Relaxed structures from a DFT study of an adlayer of ScCp on Al/Sc-terminated Al3Sc(111)

They can include metastable forms and reference structures, such as a clean host or a free molecule. Learned potentials proposed many of the starting structures, and made any amorphous part.

A slab (Al84C50H50Sc38), relaxed in rev-vdW-DF2 with the first 56 atoms held:
222
Lattice="15.3199 0 0 -7.66 13.2674 0 0 0 27.5" pbc="T T F"
Sc 0 0 6
Al 7.66 0 6
Al 2.736 0.948 6
Al 10.396 0.948 6
Sc 5.471 1.895 6
Al 13.131 1.895 6
Al 0.547 2.843 6
Al 8.207 2.843 6
Al 3.283 3.791 6
Sc 10.943 3.791 6
Al -1.641 4.738 6
Al 6.019 4.738 6
Sc 1.094 5.686 6
Al 8.754 5.686 6
Al -3.83 6.634 6
Al 3.83 6.634 6
Al -1.094 7.581 6
Sc 6.566 7.581 6
Al 1.641 8.529 6
Al 9.301 8.529 6
Sc -3.283 9.477 6
Al 4.377 9.477 6
Al -0.547 10.424 6
Al 7.113 10.424 6
Al -5.471 11.372 6
Sc 2.189 11.372 6
Al -2.736 12.32 6
Al 4.924 12.32 6
Al 6.019 0.316 8.364
Al 13.678 0.316 8.364
Al 1.094 1.264 8.364
Sc 8.754 1.264 8.364
Al 3.83 2.211 8.364
Al 11.49 2.211 8.364
Sc -1.094 3.159 8.364
Al 6.566 3.159 8.364
Al 1.641 4.107 8.364
Al 9.301 4.107 8.364
Sc 4.377 5.054 8.364
Al 12.037 5.054 8.364
Al -0.547 6.002 8.364
Al 7.113 6.002 8.364
Al 2.189 6.95 8.364
Sc 9.848 6.95 8.364
Al -2.736 7.897 8.364
Al 4.924 7.897 8.364
Sc 0 8.845 8.364
Al 7.66 8.845 8.364
Al -4.924 9.793 8.364
Al 2.736 9.793 8.364
Al -2.189 10.74 8.364
Sc 5.471 10.74 8.364
Al 0.547 11.688 8.364
Al 8.207 11.688 8.364
Sc -4.377 12.636 8.364
Al 3.283 12.636 8.364
Sc 12.055 0.637 10.744
Sc 2.191 2.507 10.724
Al 12.601 3.501 10.743
Al 2.752 5.364 10.746
Sc -2.178 6.353 10.697
Sc 3.285 8.212 10.713
Al -1.64 9.167 10.73
Al 1.092 10.102 10.714
Al 3.836 11.046 10.729
Sc -1.103 12.021 10.663
Al 1.649 12.98 10.743
Al 4.352 0.622 10.785
Al -0.534 1.582 10.781
Al 7.128 1.593 10.757
Al 9.842 2.515 10.779
Al 4.918 3.5 10.783
Al -0.007 4.4 10.751
Sc 7.657 4.443 10.773
Al 10.391 5.385 10.767
Al 5.459 6.306 10.751
Al 0.535 7.304 10.767
Al 8.231 7.276 10.806
Al -4.397 8.217 10.782
Al 6.009 9.188 10.78
Al -3.864 11.07 10.773
Al 6.575 11.996 10.764
Sc 8.734 10.098 10.859
Al -6.011 12.914 10.854
Al -0.565 10.492 12.945
Al 4.878 12.217 13.038
Al 7.699 0.01 13.093
Al 13.151 2.085 13.085
Al 8.266 2.725 13.118
Al 0.586 2.833 13.146
Al 3.261 3.775 13.095
Al -1.628 4.842 13.061
Sc 1.093 5.68 13.126
Al 3.816 6.635 13.095
Al -3.743 6.654 13.098
Sc 6.555 7.555 13.109
Al 1.631 8.518 13.099
Sc -3.249 9.491 13.141
Sc 2.182 11.344 13.111
Al -2.717 12.35 13.075
Sc 5.463 1.913 13.194
Sc 10.964 3.802 13.15
Al 5.958 4.755 13.221
Al -1.077 7.609 13.221
Al 4.378 9.44 13.15
Sc 7.567 13.22 13.236
Al 2.696 0.914 13.262
Al 10.478 0.944 13.309
Al 8.7 5.608 13.327
Al 9.319 8.453 13.322
Al -5.5 11.36 13.411
Al 7.048 10.284 14.126
H 13.834 0.779 14.568
H 1.17 11.485 14.949
H 4.449 1.675 15.047
H 1.871 6.152 15.009
H 10.309 4.218 15.13
Sc -0.039 9.456 15.411
H -1.656 11.752 15.358
H -3.217 9.5 15.536
C 14.219 0.529 15.61
Sc 7.011 3.457 15.587
Sc -0.576 4.002 15.564
Sc 4.231 5.16 15.643
Sc 10.418 6.352 15.604
H 6.189 7.272 15.616
Sc 4.377 11.05 15.64
H 6.987 0.396 15.749
C 5.334 1.964 15.72
C 1.261 5.52 15.72
C 1.974 11.245 15.715
H 2.284 3.518 15.813
H 3.767 8.164 15.804
H 2.196 9.007 15.752
Sc -3.384 12.985 15.823
H 4.45 13.131 15.829
H 1.427 0.172 15.874
C 10.922 3.923 16.022
H 9.115 8.973 15.973
H -2.58 5.286 16.128
C -2.328 9.763 16.125
Sc 12.433 2.083 16.172
H 7.807 6.596 16.194
C -1.703 11.049 16.22
C 6.367 1.095 16.318
H 0.371 2.058 16.295
C 1.736 4.307 16.348
C 2.234 9.955 16.313
C -0.669 1.712 16.439
H -0.224 7.029 16.441
Sc 7.43 11.939 16.449
C 5.476 13.037 16.372
C 12.201 4.406 16.544
C 5.535 7.035 16.472
C 4.177 7.455 16.512
H -5.465 10.875 16.47
H 9.856 0.025 16.569
C 0.321 6.104 16.619
C 5.092 3.084 16.677
C 9.337 8.165 16.691
C 2.327 12.217 16.697
C -5.627 13.115 16.735
H 9.394 2.52 16.879
H 4.055 3.404 16.928
C 8.559 6.968 16.89
C 10.33 3.07 17.008
C -5.154 11.783 16.994
C -1.759 8.937 17.125
Sc 6.998 8.949 17.075
H -2.046 7.907 17.331
C -0.734 10.983 17.262
C 5.703 5.978 17.423
C 2.788 0.736 17.547
C 6.77 1.699 17.542
C 3.526 6.725 17.527
C 10.497 8.055 17.502
H 2.698 1.819 17.562
C 1.02 4.141 17.569
H -4.068 8.822 17.623
C 2.857 10.161 17.569
H -0.055 11.781 17.551
C 13.234 0.347 17.735
C 0.157 5.248 17.731
H 6.628 5.467 17.685
C 14.169 1.397 17.77
C 6.017 2.849 17.79
C 9.273 6.14 17.806
H 2.481 6.814 17.816
C -0.767 9.684 17.815
C 2.89 11.558 17.805
C 12.301 3.858 17.879
C -4.141 11.873 17.984
C 11.171 3.04 18.133
H 8.981 5.144 18.134
C 4.461 5.813 18.083
H 7.581 1.332 18.174
C 10.456 6.814 18.176
H 3.214 9.383 18.238
H 1.105 3.297 18.252
C -3.954 13.238 18.306
H -3.572 11.041 18.394
H 12.671 0.011 18.604
H -2.206 4.036 18.576
H -0.515 5.418 18.571
H -0.134 9.32 18.624
H -0.873 1.933 18.678
H 6.082 3.45 18.697
H 5.205 11.043 18.71
H 3.266 12.038 18.707
C 7.415 10.674 18.832
H 7.844 11.684 18.824
H 4.252 5.106 18.884
H 11.216 6.431 18.855
C 6.02 10.352 18.883
H 4.445 0.369 18.997
H 11.008 2.456 19.038
C 8.14 9.513 19.235
C 5.904 8.994 19.267
H 9.22 9.441 19.32
H 4.981 8.424 19.355
C 7.213 8.483 19.493
H 7.459 7.465 19.788

A slab (Al84C50H50Sc38, net moment 0.4 μB), relaxed in rev-vdW-DF2 with the first 56 atoms held:
222
Lattice="15.3199 0 0 -7.66 13.2674 0 0 0 27.5" pbc="T T F"
Sc 0 0 6
Al 7.66 0 6
Al 2.736 0.948 6
Al 10.396 0.948 6
Sc 5.471 1.895 6
Al 13.131 1.895 6
Al 0.547 2.843 6
Al 8.207 2.843 6
Al 3.283 3.791 6
Sc 10.943 3.791 6
Al -1.641 4.738 6
Al 6.019 4.738 6
Sc 1.094 5.686 6
Al 8.754 5.686 6
Al -3.83 6.634 6
Al 3.83 6.634 6
Al -1.094 7.581 6
Sc 6.566 7.581 6
Al 1.641 8.529 6
Al 9.301 8.529 6
Sc -3.283 9.477 6
Al 4.377 9.477 6
Al -0.547 10.424 6
Al 7.113 10.424 6
Al -5.471 11.372 6
Sc 2.189 11.372 6
Al -2.736 12.32 6
Al 4.924 12.32 6
Al 6.019 0.316 8.364
Al 13.678 0.316 8.364
Al 1.094 1.264 8.364
Sc 8.754 1.264 8.364
Al 3.83 2.211 8.364
Al 11.49 2.211 8.364
Sc -1.094 3.159 8.364
Al 6.566 3.159 8.364
Al 1.641 4.107 8.364
Al 9.301 4.107 8.364
Sc 4.377 5.054 8.364
Al 12.037 5.054 8.364
Al -0.547 6.002 8.364
Al 7.113 6.002 8.364
Al 2.189 6.95 8.364
Sc 9.848 6.95 8.364
Al -2.736 7.897 8.364
Al 4.924 7.897 8.364
Sc 0 8.845 8.364
Al 7.66 8.845 8.364
Al -4.924 9.793 8.364
Al 2.736 9.793 8.364
Al -2.189 10.74 8.364
Sc 5.471 10.74 8.364
Al 0.547 11.688 8.364
Al 8.207 11.688 8.364
Sc -4.377 12.636 8.364
Al 3.283 12.636 8.364
Al 4.369 0.615 10.742
Al 7.119 1.595 10.73
Sc 2.199 2.491 10.723
Sc 7.645 4.463 10.743
Al 2.747 5.361 10.741
Sc -2.164 6.316 10.703
Sc 3.302 8.223 10.731
Al -1.622 9.15 10.742
Al 1.102 10.097 10.726
Sc -1.083 12 10.662
Sc 12.026 0.636 10.752
Al -0.55 1.569 10.766
Al 9.825 2.523 10.762
Al 4.93 3.496 10.766
Al 12.616 3.468 10.768
Al 0.006 4.393 10.751
Al 10.394 5.387 10.755
Al 5.448 6.306 10.776
Al 0.551 7.277 10.755
Al 8.227 7.296 10.806
Al -4.389 8.207 10.78
Al 6.016 9.191 10.781
Al -3.853 11.05 10.758
Al 3.836 11.064 10.77
Al 6.547 11.993 10.794
Al -6.006 12.912 10.82
Al 1.649 12.974 10.759
Sc 8.736 10.111 10.852
Al 3.335 3.74 13.028
Al -0.578 10.471 13.028
Al -2.705 12.287 12.972
Al 0.014 13.247 13.001
Al 13.161 1.945 13.132
Al 0.575 2.753 13.08
Al 8.164 2.902 13.065
Sc 10.93 3.788 13.148
Al -1.628 4.765 13.123
Al -3.733 6.638 13.077
Al 3.787 6.67 13.148
Sc 6.548 7.596 13.124
Al 1.626 8.489 13.056
Al 2.746 0.93 13.242
Al 10.338 0.965 13.227
Sc 5.508 1.852 13.175
Sc 1.092 5.627 13.157
Al 8.718 5.694 13.193
Al -1.065 7.579 13.153
Sc -3.245 9.477 13.161
Al 4.41 9.521 13.162
Sc 2.172 11.357 13.185
Al 4.889 12.358 13.206
Sc 7.637 13.211 13.188
Al 6 4.747 13.288
Al 9.33 8.495 13.315
Al -5.446 11.344 13.335
Al 7.007 10.371 14.236
H 10.03 4.344 14.922
H 2.024 4.18 15.011
H 1.131 11.132 14.998
H 4.921 1.572 15.163
Sc 8.25 1.384 15.429
Sc 0.039 9.192 15.419
Sc -0.802 3.274 15.533
Sc 3.938 5.128 15.496
H 0.369 6.309 15.55
Sc 10.357 6.296 15.532
H -1.326 12.403 15.504
Sc -3.751 12.712 15.523
H 2.517 8.732 15.57
H 14.509 0.661 15.707
C 5.878 1.345 15.735
Sc 11.791 1.824 15.683
C 10.682 3.802 15.697
H 7.938 7.633 15.772
H 4.481 8.018 15.776
H -3.111 9.278 15.81
C 1.95 10.913 15.762
Sc 4.319 11.05 15.764
C 1.475 4.388 15.972
H -2.652 4.882 15.996
H 1.273 0.512 16.111
C 0.473 5.391 16.137
H -6.224 11.083 16.149
C 6.311 0.026 16.158
H 6.511 6.295 16.167
C 2.392 9.604 16.227
C 11.971 4.104 16.346
H -1.87 6.952 16.252
C -2.206 9.143 16.409
H 9.958 9.18 16.432
C 4.495 7.221 16.526
H 4.081 13.196 16.492
C 13.906 0.896 16.646
C 9.928 2.904 16.598
C 6.33 2.257 16.739
H 8.826 3.06 16.669
H 6.144 3.326 16.704
C 8.57 7.444 16.663
C -1.577 7.903 16.69
C 5.619 6.364 16.791
C -5.641 11.769 16.778
C -5.736 13.196 16.764
C 9.753 8.216 16.888
C 2.112 11.794 16.878
H 1.866 12.855 16.887
C 5.121 13.151 16.945
C 1.264 3.396 16.969
H 1.844 2.49 17.066
C -1.522 10.149 17.135
Sc 6.994 11.953 17.087
H -1.781 11.199 17.171
C -0.301 5.037 17.272
H 8.04 5.356 17.343
C 3.398 6.729 17.298
H 2.388 7.127 17.306
Sc 6.552 8.725 17.348
C 7.061 0.18 17.362
C 8.731 6.196 17.351
C 2.923 9.76 17.538
C 2.982 0.434 17.572
C 11.93 3.478 17.646
C -0.495 8.155 17.579
C -4.536 11.414 17.602
C 7.062 1.544 17.718
C 5.188 5.36 17.712
H -1.125 5.599 17.702
H 3.231 1.475 17.768
C 10.74 2.774 17.794
C 0.201 3.827 17.795
C 10.594 7.476 17.752
C -0.464 9.546 17.849
H -4.194 10.407 17.819
C 14.694 0.918 17.911
C 2.697 11.095 17.939
H -0.115 12.646 17.914
C 3.832 5.596 18.02
C 9.959 6.239 18.039
H 0.195 7.421 17.987
H 0.312 1.425 18.061
H -3.756 7.793 18.129
C -3.943 12.602 18.078
H 5.811 4.594 18.166
H 3.329 8.977 18.168
H 12.751 3.473 18.363
C 5.21 12.902 18.395
H 0.263 10.056 18.477
H 7.565 1.974 18.585
H 10.369 5.436 18.649
H 10.493 2.148 18.653
H -0.178 3.325 18.68
H 3.214 5 18.69
H -3.066 12.67 18.717
C 13.988 0.278 18.929
H 2.893 11.498 18.928
H 4.512 12.315 18.968
C 7.124 10.192 19.239
H 9.04 9.032 19.299
H 7.492 11.227 19.296
C 7.957 9.043 19.383
C 5.773 9.765 19.453
H 4.898 10.401 19.457
C 7.133 7.923 19.619
H 7.472 6.898 19.74
C 5.783 8.37 19.661
H 4.909 7.735 19.801
H 14.319 0.205 19.967

A slab (Al84C50H50Sc38), relaxed in rev-vdW-DF2 with the first 56 atoms held:
222
Lattice="15.3199 0 0 -7.66 13.2674 0 0 0 27.5" pbc="T T F"
Sc 0 0 6
Al 7.66 0 6
Al 2.736 0.948 6
Al 10.396 0.948 6
Sc 5.471 1.895 6
Al 13.131 1.895 6
Al 0.547 2.843 6
Al 8.207 2.843 6
Al 3.283 3.791 6
Sc 10.943 3.791 6
Al -1.641 4.738 6
Al 6.019 4.738 6
Sc 1.094 5.686 6
Al 8.754 5.686 6
Al -3.83 6.634 6
Al 3.83 6.634 6
Al -1.094 7.581 6
Sc 6.566 7.581 6
Al 1.641 8.529 6
Al 9.301 8.529 6
Sc -3.283 9.477 6
Al 4.377 9.477 6
Al -0.547 10.424 6
Al 7.113 10.424 6
Al -5.471 11.372 6
Sc 2.189 11.372 6
Al -2.736 12.32 6
Al 4.924 12.32 6
Al 6.019 0.316 8.364
Al 13.678 0.316 8.364
Al 1.094 1.264 8.364
Sc 8.754 1.264 8.364
Al 3.83 2.211 8.364
Al 11.49 2.211 8.364
Sc -1.094 3.159 8.364
Al 6.566 3.159 8.364
Al 1.641 4.107 8.364
Al 9.301 4.107 8.364
Sc 4.377 5.054 8.364
Al 12.037 5.054 8.364
Al -0.547 6.002 8.364
Al 7.113 6.002 8.364
Al 2.189 6.95 8.364
Sc 9.848 6.95 8.364
Al -2.736 7.897 8.364
Al 4.924 7.897 8.364
Sc 0 8.845 8.364
Al 7.66 8.845 8.364
Al -4.924 9.793 8.364
Al 2.736 9.793 8.364
Al -2.189 10.74 8.364
Sc 5.471 10.74 8.364
Al 0.547 11.688 8.364
Al 8.207 11.688 8.364
Sc -4.377 12.636 8.364
Al 3.283 12.636 8.364
Sc 12.051 0.64 10.696
Al -0.525 1.592 10.739
Sc 2.203 2.517 10.724
Sc 7.641 4.447 10.701
Sc 3.302 8.217 10.722
Al -1.624 9.145 10.743
Al 1.099 10.095 10.731
Al 3.841 11.061 10.741
Sc -1.111 11.99 10.683
Al 1.635 12.977 10.745
Al 4.361 0.617 10.8
Al 7.112 1.571 10.752
Al 9.841 2.524 10.761
Al 4.913 3.499 10.796
Al 12.6 3.498 10.778
Al -0.013 4.405 10.77
Al 2.759 5.363 10.77
Al 10.391 5.395 10.805
Sc -2.189 6.339 10.753
Al 5.459 6.314 10.759
Al 0.541 7.292 10.779
Al 8.224 7.291 10.804
Al -4.412 8.2 10.789
Al 6.024 9.171 10.77
Sc 8.725 10.112 10.838
Al -3.862 11.062 10.763
Al 6.548 11.986 10.759
Al -6.003 12.921 10.793
Al 13.229 2.022 13.039
Al 8.212 2.771 13.009
Al -0.534 10.445 13.013
Al 10.308 0.94 13.083
Al 0.623 2.806 13.128
Sc 1.079 5.654 13.145
Al 3.812 6.627 13.135
Al 1.679 8.484 13.097
Sc -3.247 9.488 13.083
Al 4.466 9.546 13.098
Sc 2.208 11.349 13.142
Al -2.727 12.31 13.135
Al 4.883 12.406 13.139
Sc 7.635 13.22 13.094
Al 0.001 13.263 13.103
Al 2.72 0.907 13.248
Sc 5.464 1.903 13.223
Al 3.273 3.782 13.186
Al 6.059 4.731 13.189
Al -1.635 4.794 13.172
Al 8.722 5.649 13.153
Al -1.068 7.61 13.25
Sc 6.557 7.58 13.159
Sc 10.952 3.755 13.254
Al -3.827 6.635 13.294
Al 9.325 8.504 13.354
Al -5.485 11.354 13.351
Al 7.224 10.34 14.242
H 14.199 0.303 14.96
H 1.285 11.243 14.952
H 4.585 1.505 15.133
H 1.285 6.124 15.227
H -1.069 11.755 15.421
Sc 11.932 1.336 15.477
Sc 0.251 9.355 15.5
Sc 7.221 3.337 15.623
Sc -0.662 3.365 15.636
C 10.895 3.428 15.598
Sc 4.564 5.192 15.585
H 4.585 8.258 15.577
H -2.822 9.697 15.604
C 2.237 11.088 15.598
Sc 4.562 11.086 15.637
C 5.499 1.905 15.706
Sc 9.99 5.521 15.748
H -5.61 12.778 15.727
H 7.303 0.514 15.817
H 2.664 8.879 15.758
C 0.801 5.405 15.917
H 6.92 6.927 15.907
C 14.172 0.8 15.959
H 9.148 2.051 15.974
Sc -2.899 12.835 15.987
H 1 1.487 16.061
H -3.723 8.121 16.143
H 2.364 3.836 16.22
H 8.247 4.898 16.18
H 9.012 8.278 16.25
H -2.518 4.372 16.256
H -1.119 6.438 16.342
C 2.552 9.836 16.288
C -1.971 9.876 16.258
C -1.209 11.09 16.299
C 6.546 1.076 16.382
C 10.051 2.539 16.37
C 12.072 3.568 16.438
C 4.775 7.526 16.359
H 2.183 13.164 16.426
C 2.541 12.142 16.543
C 0.091 1.236 16.616
C 5.205 3.042 16.636
C 1.477 4.354 16.593
C -0.392 5.682 16.634
C 6.045 6.889 16.585
Sc 7.73 12.097 16.606
C -5.159 12.662 16.738
H 4.144 3.345 16.776
C -4.331 7.517 16.8
H -4.761 10.454 16.781
C 9.576 7.602 16.918
H 4.704 12.994 16.94
C 5.778 13.262 16.988
Sc 7.047 9.078 17.063
C 3.83 6.922 17.23
C -4.562 11.442 17.193
H 2.771 7.164 17.3
C -1.507 9.042 17.297
H 2.875 1.53 17.354
C -0.271 10.972 17.365
C 3.09 0.47 17.478
C 6.831 1.704 17.646
C 10.707 2.129 17.564
C 11.954 2.787 17.619
C 5.849 5.886 17.583
C 11.429 6.447 17.613
H -1.913 8.079 17.58
C 3.121 10.155 17.558
H 0.474 11.712 17.639
C 0.712 3.99 17.724
C -0.451 4.797 17.744
H -2.865 6.114 17.735
C 3.081 11.551 17.723
C 6.014 2.801 17.835
C 9.155 6.572 17.803
C -0.018 0.915 18.014
H 6.618 5.226 17.97
C 4.496 5.922 17.985
C -0.44 9.708 17.96
H 8.145 6.361 18.114
C 14.106 0.246 18.242
C 10.298 5.863 18.23
C -3.656 11.767 18.228
H 7.604 1.37 18.342
H 10.328 1.427 18.309
H 3.503 9.436 18.276
H 12.697 2.682 18.409
H 0.966 3.224 18.448
C -3.654 13.175 18.395
H -1.239 4.749 18.494
H 3.414 12.091 18.611
H 5.991 3.403 18.743
H 4.035 5.285 18.739
H 0.736 1.116 18.773
H 0.136 9.314 18.795
C 7.696 10.627 18.812
H -3.03 11.06 18.768
H 5.503 11.183 18.823
H 8.222 11.591 18.84
H 10.299 4.992 18.883
C 6.274 10.437 18.953
H 4.629 0.467 19.091
H 9.397 9.213 19.182
C 8.325 9.393 19.172
H 6.106 13.169 19.217
C 6.058 9.095 19.344
C 7.319 8.467 19.503
H 5.095 8.612 19.496
H 7.473 7.439 19.817

A slab (Al84C50H50Sc38), relaxed in rev-vdW-DF2 with the first 56 atoms held:
222
Lattice="15.3199 0 0 -7.66 13.2674 0 0 0 27.5" pbc="T T F"
Sc 0 0 6
Al 7.66 0 6
Al 2.736 0.948 6
Al 10.396 0.948 6
Sc 5.471 1.895 6
Al 13.131 1.895 6
Al 0.547 2.843 6
Al 8.207 2.843 6
Al 3.283 3.791 6
Sc 10.943 3.791 6
Al -1.641 4.738 6
Al 6.019 4.738 6
Sc 1.094 5.686 6
Al 8.754 5.686 6
Al -3.83 6.634 6
Al 3.83 6.634 6
Al -1.094 7.581 6
Sc 6.566 7.581 6
Al 1.641 8.529 6
Al 9.301 8.529 6
Sc -3.283 9.477 6
Al 4.377 9.477 6
Al -0.547 10.424 6
Al 7.113 10.424 6
Al -5.471 11.372 6
Sc 2.189 11.372 6
Al -2.736 12.32 6
Al 4.924 12.32 6
Al 6.019 0.316 8.364
Al 13.678 0.316 8.364
Al 1.094 1.264 8.364
Sc 8.754 1.264 8.364
Al 3.83 2.211 8.364
Al 11.49 2.211 8.364
Sc -1.094 3.159 8.364
Al 6.566 3.159 8.364
Al 1.641 4.107 8.364
Al 9.301 4.107 8.364
Sc 4.377 5.054 8.364
Al 12.037 5.054 8.364
Al -0.547 6.002 8.364
Al 7.113 6.002 8.364
Al 2.189 6.95 8.364
Sc 9.848 6.95 8.364
Al -2.736 7.897 8.364
Al 4.924 7.897 8.364
Sc 0 8.845 8.364
Al 7.66 8.845 8.364
Al -4.924 9.793 8.364
Al 2.736 9.793 8.364
Al -2.189 10.74 8.364
Sc 5.471 10.74 8.364
Al 0.547 11.688 8.364
Al 8.207 11.688 8.364
Sc -4.377 12.636 8.364
Al 3.283 12.636 8.364
Al 4.371 0.626 10.738
Sc 12.018 0.648 10.734
Al 7.107 1.583 10.723
Sc 7.64 4.446 10.733
Sc -2.177 6.29 10.691
Al -1.62 9.138 10.726
Al -3.843 11.059 10.743
Sc -1.08 11.981 10.657
Al 1.648 12.95 10.749
Al -0.549 1.593 10.753
Sc 2.188 2.505 10.764
Al 9.82 2.517 10.764
Al 4.91 3.494 10.779
Al 12.607 3.468 10.79
Al -0.006 4.387 10.794
Al 2.732 5.354 10.765
Al 10.384 5.378 10.751
Al 5.455 6.321 10.779
Al 0.562 7.249 10.757
Al 8.224 7.293 10.778
Al -4.391 8.197 10.758
Sc 3.297 8.212 10.765
Al 6.028 9.197 10.789
Al 1.104 10.078 10.765
Sc 8.761 10.123 10.797
Al 3.835 11.053 10.776
Al 6.569 12.001 10.751
Al -5.979 12.935 10.781
Al -2.702 12.282 12.936
Al 8.144 2.859 13.043
Al -3.797 6.606 13.024
Al -1.089 7.496 13.014
Al 4.923 12.363 13.031
Al 0.019 13.214 12.977
Al 13.085 1.935 13.125
Al 3.259 3.73 13.148
Al 8.709 5.762 13.112
Sc 6.557 7.612 13.143
Sc -3.228 9.455 13.137
Al -0.549 10.436 13.073
Sc 7.646 13.266 13.102
Al 2.757 0.915 13.243
Sc 5.492 1.858 13.171
Al 0.562 2.793 13.236
Sc 10.877 3.81 13.192
Al 6.033 4.739 13.241
Sc 1.112 5.658 13.186
Al 3.817 6.649 13.168
Al 1.593 8.503 13.168
Al 9.344 8.528 13.245
Al 4.484 9.598 13.2
Sc 2.208 11.327 13.194
Al 10.33 0.95 13.252
Al -1.63 4.701 13.257
Al -5.412 11.376 13.286
Al 7.174 10.45 13.405
H 9.78 4.669 14.804
H 12.461 0.36 15.109
H -3.694 9.234 15.206
H 5.072 1.403 15.319
H -1.253 12.166 15.286
Sc 8.235 1.294 15.409
Sc -0.396 8.771 15.382
Sc 4.202 4.994 15.493
H -2.572 6.718 15.486
H 4.202 6.981 15.489
Sc -3.662 12.703 15.522
H 15.15 0.211 15.553
Sc 10.247 6.687 15.589
Sc 3.248 8.766 15.587
Sc -0.988 2.688 15.717
C 10.253 4.075 15.667
H 0.564 10.628 15.681
Sc 5.233 11.402 15.701
H 7.515 7.746 15.813
C -2.801 8.933 15.798
C 5.937 1.032 15.933
Sc 11.257 2.059 15.88
H 2.677 12 16.026
C -1.179 12.964 16.042
C 12.973 0.552 16.131
H 1.59 1.031 16.126
H 12.315 4.88 16.105
C -2.441 7.588 16.143
H 6.331 6.112 16.241
C 14.325 0.018 16.252
H 8.257 3.328 16.342
H 0.425 5.417 16.272
C 1.399 10.203 16.284
H -6.385 11.623 16.26
H 9.329 9.59 16.365
C 2.582 10.988 16.447
H 1.962 3.21 16.514
C 9.353 3.256 16.497
C 11.412 4.404 16.48
C 8.24 7.656 16.636
C 2.181 0.349 16.722
C 4.295 6.941 16.712
C 9.28 8.616 16.842
C -2.228 9.784 16.781
C -5.629 12.203 16.783
C 0.191 4.534 16.867
H -2.322 10.863 16.852
C 1 3.371 16.998
C 5.546 6.164 17.023
C 6.416 1.767 17.052
C 1.463 9.122 17.222
C -0.316 12.945 17.173
C 12.261 0.048 17.307
H 6.137 2.794 17.258
C -1.614 7.642 17.298
H 8.026 5.543 17.411
C 3.223 6.132 17.35
H 2.171 6.401 17.401
C 8.581 6.475 17.375
H 0.74 8.329 17.41
H 11.187 0.158 17.513
C 3.298 0.706 17.513
C 3.365 10.381 17.49
H 0.277 12.096 17.506
C 6.762 12.576 17.488
C -0.988 4.321 17.621
C -4.604 11.699 17.619
H 3.68 1.715 17.66
H -1.806 5.02 17.739
C 10.216 8.047 17.734
Sc 6.025 8.296 17.669
C -1.516 8.996 17.704
C 7.295 0.949 17.79
C 0.319 2.46 17.847
C 9.969 3.179 17.801
C 11.204 3.821 17.773
C 5.17 4.974 17.776
H -1.124 6.806 17.788
C 2.659 9.237 17.95
H -4.452 10.658 17.881
H 7.66 12.138 17.91
C 3.792 5.027 18.019
H 4.204 10.826 18.009
C 9.786 6.736 18.061
H -4.198 8.516 18.11
C 5.515 12.639 18.133
C -3.809 12.787 18.056
H 0.674 1.488 18.166
C -0.917 3.036 18.214
H 5.87 4.3 18.263
H 11.904 3.848 18.605
H 3.227 4.311 18.617
H -0.95 9.373 18.553
H 7.837 1.237 18.688
H 9.569 2.645 18.662
H 10.293 6.047 18.731
H 2.973 8.547 18.724
H -2.926 12.727 18.691
H 13.662 2.569 18.86
H 5.296 12.216 19.112
H 8.496 8.377 19.602
C 7.417 8.416 19.721
C 6.627 9.593 19.724
H 7.004 10.61 19.65
H 6.85 6.257 19.877
C 6.552 7.302 19.861
C 5.272 9.204 19.883
C 5.224 7.789 19.96
H 4.419 9.873 19.96
H 4.33 7.175 20.06
